Relaxed structures from a DFT study of AlH2Cl adsorbed on Mo(110)

They can include metastable forms and reference structures, such as a clean host or a free molecule. Learned potentials proposed many of the starting structures, and made any amorphous part.

A slab (AlClH2Mo64), relaxed in rev-vdW-DF2 with the first 32 atoms held:
68
Lattice="10.9074 0 0 -3.6358 10.2836 0 0 0 25" pbc="T T F"
Mo 0 0 6
Mo 2.727 0 6
Mo 5.454 0 6
Mo 8.181 0 6
Mo -0.909 2.571 6
Mo 1.818 2.571 6
Mo 4.545 2.571 6
Mo 7.272 2.571 6
Mo -1.818 5.142 6
Mo 0.909 5.142 6
Mo 3.636 5.142 6
Mo 6.363 5.142 6
Mo -2.727 7.713 6
Mo 0 7.713 6
Mo 2.727 7.713 6
Mo 5.454 7.713 6
Mo 0.909 1.285 8.226
Mo 3.636 1.285 8.226
Mo 6.363 1.285 8.226
Mo 9.089 1.285 8.226
Mo 0 3.856 8.226
Mo 2.727 3.856 8.226
Mo 5.454 3.856 8.226
Mo 8.181 3.856 8.226
Mo -0.909 6.427 8.226
Mo 1.818 6.427 8.226
Mo 4.545 6.427 8.226
Mo 7.272 6.427 8.226
Mo -1.818 8.998 8.226
Mo 0.909 8.998 8.226
Mo 3.636 8.998 8.226
Mo 6.363 8.998 8.226
Mo 6.367 5.162 10.447
Mo -0.924 10.272 10.449
Mo 1.803 10.263 10.444
Mo 8.173 0.004 10.468
Mo 10.905 0.004 10.461
Mo 1.819 2.571 10.461
Mo 4.547 2.554 10.454
Mo 7.265 2.585 10.469
Mo 9.998 2.569 10.463
Mo -1.814 5.14 10.473
Mo 0.912 5.137 10.47
Mo 3.643 5.134 10.466
Mo -0.001 7.71 10.47
Mo 2.73 7.709 10.461
Mo 5.45 7.718 10.457
Mo 8.178 7.71 10.467
Mo 0.906 1.298 12.611
Mo 3.607 1.28 12.59
Mo 9.11 1.282 12.615
Mo 2.739 3.844 12.628
Mo 0.015 3.859 12.604
Mo 8.207 3.853 12.592
Mo -0.911 6.437 12.611
Mo 1.818 6.415 12.601
Mo 7.275 6.442 12.587
Mo 4.533 6.465 12.611
Mo -1.805 9.01 12.598
Mo 0.92 8.991 12.599
Mo 3.652 8.964 12.612
Mo 6.37 9.006 12.597
Mo 6.399 1.233 12.658
Mo 5.451 3.922 12.656
H 6.63 1.301 14.468
H 5.811 3.932 14.452
Al 5.102 2.3 14.714
Cl 4.584 2.152 16.752

A slab (AlClH2Mo64), relaxed in rev-vdW-DF2 with the first 32 atoms held:
68
Lattice="10.9074 0 0 -3.6358 10.2836 0 0 0 25" pbc="T T F"
Mo 0 0 6
Mo 2.727 0 6
Mo 5.454 0 6
Mo 8.181 0 6
Mo -0.909 2.571 6
Mo 1.818 2.571 6
Mo 4.545 2.571 6
Mo 7.272 2.571 6
Mo -1.818 5.142 6
Mo 0.909 5.142 6
Mo 3.636 5.142 6
Mo 6.363 5.142 6
Mo -2.727 7.713 6
Mo 0 7.713 6
Mo 2.727 7.713 6
Mo 5.454 7.713 6
Mo 0.909 1.285 8.226
Mo 3.636 1.285 8.226
Mo 6.363 1.285 8.226
Mo 9.089 1.285 8.226
Mo 0 3.856 8.226
Mo 2.727 3.856 8.226
Mo 5.454 3.856 8.226
Mo 8.181 3.856 8.226
Mo -0.909 6.427 8.226
Mo 1.818 6.427 8.226
Mo 4.545 6.427 8.226
Mo 7.272 6.427 8.226
Mo -1.818 8.998 8.226
Mo 0.909 8.998 8.226
Mo 3.636 8.998 8.226
Mo 6.363 8.998 8.226
Mo 3.644 5.154 10.444
Mo 7.263 10.272 10.444
Mo 5.452 0.002 10.469
Mo 8.177 0 10.461
Mo 1.814 2.574 10.464
Mo 4.549 2.57 10.467
Mo 7.273 2.57 10.457
Mo 9.988 2.57 10.459
Mo -1.813 5.138 10.463
Mo 6.372 5.141 10.462
Mo 0.906 5.152 10.459
Mo -2.723 7.705 10.462
Mo 0.001 7.712 10.457
Mo 2.725 7.716 10.461
Mo 5.454 7.713 10.462
Mo -0.906 10.28 10.467
Mo 0.868 1.251 12.608
Mo 6.379 1.265 12.604
Mo 9.08 1.299 12.614
Mo 5.485 3.831 12.615
Mo -0.033 3.88 12.643
Mo 2.745 3.907 12.608
Mo 8.176 3.851 12.617
Mo -0.906 6.433 12.617
Mo 1.802 6.432 12.614
Mo 4.528 6.435 12.591
Mo 7.272 6.427 12.594
Mo -1.783 8.977 12.615
Mo 0.934 8.99 12.604
Mo 3.655 8.985 12.616
Mo 6.35 9.011 12.591
Mo 3.653 1.273 12.68
H 2.111 0.378 13.76
H 3.983 3.025 13.76
Al 1.48 2.81 14.666
Cl 1.825 2.565 16.731

A slab (AlClH2Mo64), relaxed in rev-vdW-DF2 with the first 32 atoms held:
68
Lattice="10.9074 0 0 -3.6358 10.2836 0 0 0 25" pbc="T T F"
Mo 0 0 6
Mo 2.727 0 6
Mo 5.454 0 6
Mo 8.181 0 6
Mo -0.909 2.571 6
Mo 1.818 2.571 6
Mo 4.545 2.571 6
Mo 7.272 2.571 6
Mo -1.818 5.142 6
Mo 0.909 5.142 6
Mo 3.636 5.142 6
Mo 6.363 5.142 6
Mo -2.727 7.713 6
Mo 0 7.713 6
Mo 2.727 7.713 6
Mo 5.454 7.713 6
Mo 0.909 1.285 8.226
Mo 3.636 1.285 8.226
Mo 6.363 1.285 8.226
Mo 9.089 1.285 8.226
Mo 0 3.856 8.226
Mo 2.727 3.856 8.226
Mo 5.454 3.856 8.226
Mo 8.181 3.856 8.226
Mo -0.909 6.427 8.226
Mo 1.818 6.427 8.226
Mo 4.545 6.427 8.226
Mo 7.272 6.427 8.226
Mo -1.818 8.998 8.226
Mo 0.909 8.998 8.226
Mo 3.636 8.998 8.226
Mo 6.363 8.998 8.226
Mo 1.826 2.582 10.444
Mo 5.446 7.701 10.445
Mo 2.737 0.001 10.459
Mo 5.452 0.001 10.457
Mo 8.176 0.001 10.467
Mo 4.548 2.571 10.461
Mo 7.274 2.569 10.469
Mo 9.996 2.574 10.467
Mo -1.819 5.143 10.457
Mo 3.635 5.142 10.462
Mo 6.364 5.138 10.461
Mo 0.905 5.15 10.462
Mo -2.724 7.702 10.459
Mo -0.005 7.717 10.463
Mo 2.718 7.714 10.462
Mo -3.631 10.281 10.464
Mo 0.95 1.32 12.608
Mo 3.646 1.272 12.614
Mo 6.346 1.306 12.604
Mo 2.74 3.843 12.591
Mo -0.035 3.877 12.615
Mo 5.434 3.87 12.616
Mo 8.156 3.865 12.604
Mo -0.912 6.422 12.617
Mo 1.817 6.428 12.594
Mo 4.561 6.419 12.591
Mo 7.287 6.422 12.614
Mo 6.344 8.948 12.608
Mo -1.785 8.975 12.643
Mo 0.914 9.003 12.617
Mo 3.604 9.024 12.615
Mo 9.072 1.298 12.679
H -0.293 2.193 13.76
H 5.106 9.828 13.76
Al -3.299 10.045 14.667
Cl 10.902 0.005 16.732

A slab (AlClH2Mo64), relaxed in rev-vdW-DF2 with the first 32 atoms held:
68
Lattice="10.9074 0 0 -3.6358 10.2836 0 0 0 25" pbc="T T F"
Mo 0 0 6
Mo 2.727 0 6
Mo 5.454 0 6
Mo 8.181 0 6
Mo -0.909 2.571 6
Mo 1.818 2.571 6
Mo 4.545 2.571 6
Mo 7.272 2.571 6
Mo -1.818 5.142 6
Mo 0.909 5.142 6
Mo 3.636 5.142 6
Mo 6.363 5.142 6
Mo -2.727 7.713 6
Mo 0 7.713 6
Mo 2.727 7.713 6
Mo 5.454 7.713 6
Mo 0.909 1.285 8.226
Mo 3.636 1.285 8.226
Mo 6.363 1.285 8.226
Mo 9.089 1.285 8.226
Mo 0 3.856 8.226
Mo 2.727 3.856 8.226
Mo 5.454 3.856 8.226
Mo 8.181 3.856 8.226
Mo -0.909 6.427 8.226
Mo 1.818 6.427 8.226
Mo 4.545 6.427 8.226
Mo 7.272 6.427 8.226
Mo -1.818 8.998 8.226
Mo 0.909 8.998 8.226
Mo 3.636 8.998 8.226
Mo 6.363 8.998 8.226
Mo 9.985 2.56 10.435
Mo 3.648 5.157 10.447
Mo 2.728 7.731 10.439
Mo 2.728 0.001 10.488
Mo 5.448 0.005 10.461
Mo 8.182 0.002 10.454
Mo 1.815 2.552 10.47
Mo 4.549 2.582 10.459
Mo 7.267 2.574 10.457
Mo -1.817 5.142 10.459
Mo 0.914 5.135 10.453
Mo 6.366 5.141 10.467
Mo -0.006 7.711 10.462
Mo 5.456 7.712 10.473
Mo 8.185 7.694 10.458
Mo -3.629 10.275 10.483
Mo 3.687 1.232 12.644
Mo 0.826 1.34 12.642
Mo 6.343 1.277 12.604
Mo 9.099 1.283 12.597
Mo -0.037 3.838 12.584
Mo 5.48 3.849 12.619
Mo 8.172 3.858 12.604
Mo -0.894 6.433 12.645
Mo 4.563 6.414 12.6
Mo 7.286 6.428 12.602
Mo 1.815 6.45 12.585
Mo -1.77 8.949 12.639
Mo 0.967 8.946 12.621
Mo 3.633 8.988 12.594
Mo 6.334 8.998 12.601
Mo 2.782 3.857 12.664
Cl 2.146 0.398 14.528
H 2.95 3.714 14.474
Al 1.429 4.733 14.731
H 1.239 4.872 16.303
